Relaxed surfaces of Tl3Si26 (R3m)

Miller indices refer to the conventional cell with roughly a = 3.8 Å, c = 145.4 Å. A slab's termination, or an adsorbate's site, needn't be the most stable one. Unless it was free, the lattice is the bulk crystal's, which may come from another functional.

A (1 0 -1 10) slab (104 Si and 12 Tl atoms), relaxed in r2SCAN+rVV10 with the first 45 atoms held:
116
Lattice="3.8413 0 0 0 49.5475 0 0 0 27.3065" pbc="T T F"
Si 0 19.943 11.347
Tl 1.921 44.333 11.436
Si 0 49.407 11.408
Si 0 28.853 11.577
Si 1.921 23.251 11.725
Si 1.921 3.143 11.792
Si 1.921 32.16 11.955
Tl 0 46.774 12.013
Si 0 26.559 12.104
Si 0 6.445 12.171
Si 1.921 0.841 12.321
Si 0 35.468 12.333
Si 1.921 9.752 12.55
Si 1.921 29.866 12.482
Si 0 4.15 12.698
Si 1.921 38.779 12.711
Si 0 13.059 12.928
Si 0 33.173 12.86
Tl 0 42.401 13.017
Si 1.921 7.458 13.077
Si 1.921 36.476 13.24
Si 1.921 16.367 13.306
Si 0 10.765 13.455
Si 0 39.766 13.622
Si 0 19.674 13.685
Si 1.921 14.073 13.833
Si 1.921 22.982 14.063
Si 0 17.38 14.211
Si 0 26.29 14.441
Si 1.921 20.688 14.59
Si 1.921 0.604 14.65
Tl 0 45.077 14.678
Si 1.921 29.597 14.819
Si 0 3.887 15.034
Si 0 23.996 14.968
Si 0 32.905 15.197
Si 1.921 27.303 15.346
Tl 1.921 47.518 15.255
Si 1.921 7.19 15.414
Si 0 1.585 15.563
Si 1.921 36.213 15.576
Si 0 30.611 15.724
Si 0 10.496 15.792
Si 1.921 4.895 15.941
Si 0 39.523 15.953
Si 1.921 20.503 7.08
Si 1.921 13.431 7.367
Si 0 14.742 7.644
Si 0 21.528 7.8
Si 1.921 27.127 7.791
Si 1.921 48.623 7.805
Si 0 17.023 7.926
Si 1.921 18.39 8.162
Si 0 28.147 8.514
Si 1.921 33.757 8.626
Si 1.921 5.647 8.698
Si 0 23.649 8.715
Tl 0 43.471 8.656
Si 1.921 25.031 8.896
Tl 1.921 46.224 9.002
Si 0 49.305 9.027
Si 0 2.077 9.171
Si 1.921 3.37 9.433
Si 0 34.787 9.359
Si 0 30.229 9.512
Si 1.921 12.455 9.573
Si 1.921 31.619 9.659
Tl 1.921 41.024 9.749
Si 0 6.521 9.782
Si 0 8.858 9.755
Si 1.921 10.101 10.148
Si 0 15.682 10.065
Si 0 36.894 10.295
Si 1.921 38.28 10.372
Si 1.921 18.874 10.48
Si 0 13.349 10.6
Si 0 22.301 10.775
Si 1.921 16.612 11.03
Si 1.921 25.511 11.21
Si 1.921 13.82 16.171
Si 1.921 33.829 16.219
Si 0 8.235 16.307
Si 0 37.23 16.425
Si 0 17.168 16.537
Tl 1.921 43.022 16.624
Si 1.921 11.479 16.748
Si 1.921 20.495 16.987
Si 0 14.823 17.101
Si 1.921 40.207 17.063
Si 0 23.904 17.33
Si 1.921 18.129 17.525
Si 1.921 25.208 17.675
Si 1.921 27.521 17.828
Si 0 2.196 17.889
Si 0 21.552 17.854
Si 1.921 3.555 17.997
Si 0 30.747 18.04
Tl 1.921 46.724 18.199
Si 1.921 32.09 18.267
Si 0 8.658 18.63
Si 1.921 10.007 18.806
Si 0 28.462 18.838
Si 1.921 34.298 18.833
Si 0 37.408 18.76
Tl 0 44.471 18.828
Tl 0 49.163 18.773
Si 1.921 5.64 18.959
Si 1.921 38.715 19.022
Si 1.921 12.263 19.261
Si 0 13.563 19.31
Si 1.921 40.996 19.394
Si 0 15.849 19.498
Si 1.921 17.15 19.731
Si 0 35.254 19.727
Si 0 6.593 19.79
Si 0 42.139 20.017

A (10-17) slab (104 Si and 12 Tl atoms), relaxed in r2SCAN+rVV10 with the first 43 atoms held:
116
Lattice="3.8413 0 0 -1.9206 48.9105 0 0 0 27.3149" pbc="T T F"
Si 1.921 34.615 11.377
Si 0 13.168 11.455
Si 1.921 18.767 11.678
Tl 1.921 46.796 11.665
Si 1.921 32.291 11.75
Si 1.921 2.949 11.974
Si 0 37.891 11.973
Si 1.921 16.443 12.051
Si 0 22.042 12.274
Si 0 35.566 12.347
Tl 1.921 0.282 12.403
Si 0 6.201 12.575
Si 0 19.718 12.648
Si 1.921 41.169 12.569
Si 0 3.868 12.95
Si 1.921 25.318 12.871
Si 1.921 38.836 12.944
Tl 0 44.764 13.115
Si 1.921 9.47 13.172
Si 1.921 22.994 13.245
Si 1.921 7.145 13.546
Si 0 28.593 13.468
Si 0 42.094 13.544
Si 0 12.745 13.769
Si 0 26.269 13.841
Si 0 10.421 14.143
Si 1.921 31.868 14.064
Si 1.921 16.02 14.366
Si 1.921 29.544 14.438
Si 1.921 13.696 14.739
Si 0 35.143 14.661
Tl 0 47.324 14.95
Si 0 19.295 14.962
Si 0 32.819 15.035
Si 0 3.477 15.259
Si 0 16.971 15.336
Si 1.921 38.419 15.258
Si 1.921 22.57 15.559
Si 1.921 36.094 15.631
Tl 0 0.81 15.687
Si 1.921 6.728 15.859
Si 1.921 20.246 15.933
Si 0 41.697 15.854
Si 0 26.006 7.384
Si 0 9.242 7.464
Si 1.921 15.071 7.551
Si 1.921 27.29 7.699
Si 0 11.493 7.859
Si 1.921 29.555 8.057
Si 1.921 12.794 8.154
Si 0 30.853 8.246
Si 1.921 36.632 8.162
Si 0 2.368 8.365
Si 0 15.815 8.695
Si 0 33.098 8.747
Tl 0 46.168 8.721
Si 0 18.116 8.922
Si 1.921 21.653 8.944
Si 1.921 34.417 9.036
Si 0 37.495 9.141
Si 1.921 19.343 9.34
Tl 1.921 48.797 9.323
Si 0 24.927 9.535
Si 1.921 3.023 9.592
Si 1.921 5.336 9.798
Si 0 8.934 9.806
Si 0 22.561 9.92
Tl 1.921 43.735 9.853
Si 0 39.592 10.038
Si 0 6.566 10.242
Si 1.921 28.149 10.158
Si 1.921 40.942 10.211
Si 1.921 12.181 10.488
Si 1.921 25.787 10.583
Si 0 31.402 10.724
Si 1.921 9.842 10.849
Si 0 15.505 11.061
Si 0 29.044 11.169
Tl 1.921 44.878 16.038
Si 0 25.851 16.1
Si 0 39.366 16.143
Si 1.921 4.428 16.239
Si 0 10.103 16.451
Si 0 23.556 16.471
Si 1.921 29.049 16.729
Si 0 7.733 16.8
Si 1.921 13.487 17.1
Si 1.921 26.685 17.14
Si 1.921 42.154 17.108
Si 0 32.26 17.415
Si 1.921 11.057 17.457
Si 0 16.774 17.704
Si 0 29.845 17.837
Si 1.921 33.465 17.93
Si 1.921 35.816 18.006
Si 1.921 18.082 18.103
Si 0 14.37 18.198
Tl 1.921 47.948 18.29
Si 1.921 20.391 18.436
Si 0 39.056 18.475
Tl 1.921 1.703 18.631
Si 1.921 4.613 18.624
Tl 0 45.543 18.668
Si 0 23.674 18.823
Si 0 5.911 18.856
Si 1.921 40.346 18.851
Si 0 36.737 19.026
Si 0 8.185 19.222
Si 1.921 25.039 19.157
Si 1.921 9.517 19.546
Si 0 21.323 19.46
Si 1.921 42.583 19.483
Si 1.921 27.314 19.58
Si 1.921 11.815 19.837
Si 0 28.624 19.943
Si 0 43.559 20.429

A (10-14) slab (104 Si and 12 Tl atoms), relaxed in r2SCAN+rVV10 with the first 40 atoms held:
116
Lattice="3.8413 0 0 0 48.494 0 0 0 27.7371" pbc="T T F"
Si 1.921 26.676 12.018
Si 0 39.281 11.974
Si 0 14.071 12.062
Si 1.921 24.332 12.233
Si 0 36.936 12.189
Si 0 11.727 12.277
Tl 1.921 48.186 12.269
Si 0 29.904 12.835
Si 1.921 42.512 12.791
Si 0 4.724 12.921
Si 1.921 17.298 12.879
Si 1.921 40.159 13.007
Si 1.921 14.955 13.095
Si 0 27.56 13.05
Tl 0 2.034 13.168
Tl 0 46.061 13.578
Si 1.921 7.927 13.74
Si 0 20.526 13.696
Si 1.921 33.131 13.652
Si 0 43.368 13.825
Si 0 18.182 13.912
Si 1.921 30.787 13.867
Si 1.921 5.575 13.956
Si 1.921 23.753 14.514
Si 0 36.358 14.469
Si 0 11.149 14.558
Si 1.921 21.409 14.729
Si 0 34.014 14.685
Si 0 8.804 14.773
Si 0 26.98 15.331
Si 1.921 39.586 15.286
Si 1.921 14.376 15.375
Si 0 24.637 15.546
Si 1.921 37.241 15.502
Tl 0 -0.003 15.582
Si 1.921 12.032 15.59
Si 1.921 30.208 16.148
Si 0 42.816 16.103
Si 1.921 5.029 16.233
Si 0 17.603 16.192
Si 0 40.643 7.426
Si 1.921 6.221 7.493
Si 0 33.374 7.944
Si 0 7.484 7.955
Si 1.921 20.614 7.984
Si 0 35.607 8.386
Si 0 9.705 8.539
Si 1.921 13.367 8.48
Si 1.921 22.83 8.537
Si 0 26.413 8.455
Si 1.921 39.264 8.548
Si 1.921 36.872 8.755
Si 0 24.109 8.919
Si 1.921 11.015 8.966
Tl 0 48.102 9.055
Si 0 42.245 9.357
Si 1.921 4.866 9.472
Si 0 14.199 9.579
Si 1.921 27.088 9.648
Tl 1.921 2.122 9.834
Si 0 39.98 9.834
Si 1.921 29.384 9.937
Si 0 16.492 9.972
Si 1.921 20.123 10.295
Si 0 32.897 10.258
Tl 1.921 45.777 10.264
Si 0 7.849 10.4
Si 1.921 43.05 10.443
Si 0 30.528 10.529
Si 1.921 17.701 10.556
Si 0 5.45 10.68
Si 1.921 36.096 11.095
Si 0 23.37 11.213
Si 1.921 10.845 11.306
Si 1.921 33.729 11.345
Si 0 20.992 11.393
Si 1.921 8.545 11.518
Si 0 40.473 16.242
Tl 1.921 2.365 16.299
Si 0 15.236 16.443
Si 1.921 27.835 16.407
Tl 1.921 46.058 16.492
Si 0 8.262 16.991
Si 1.921 20.864 17.013
Si 0 33.505 16.977
Si 1.921 18.518 17.211
Si 0 31.15 17.158
Si 0 5.942 17.271
Si 1.921 43.223 17.398
Si 0 24.05 17.849
Si 1.921 36.749 17.825
Si 1.921 11.392 17.942
Si 1.921 8.998 18.104
Si 0 21.681 18.116
Si 1.921 34.366 18.057
Si 0 12.54 18.517
Si 1.921 25.192 18.456
Si 0 40.041 18.558
Tl 1.921 0.08 18.728
Si 0 14.837 18.804
Si 1.921 27.479 18.79
Si 0 37.698 18.754
Si 1.921 41.321 18.996
Tl 0 2.974 19.152
Si 1.921 17.804 19.51
Si 0 30.464 19.46
Tl 0 45.6 19.539
Si 1.921 7.137 19.647
Si 0 5.805 19.675
Si 1.921 43.493 19.771
Si 0 19.084 19.91
Si 1.921 31.745 19.863
Si 1.921 15.503 20.009
Si 0 28.166 19.975
Si 1.921 33.966 20.397
Si 0 21.303 20.453
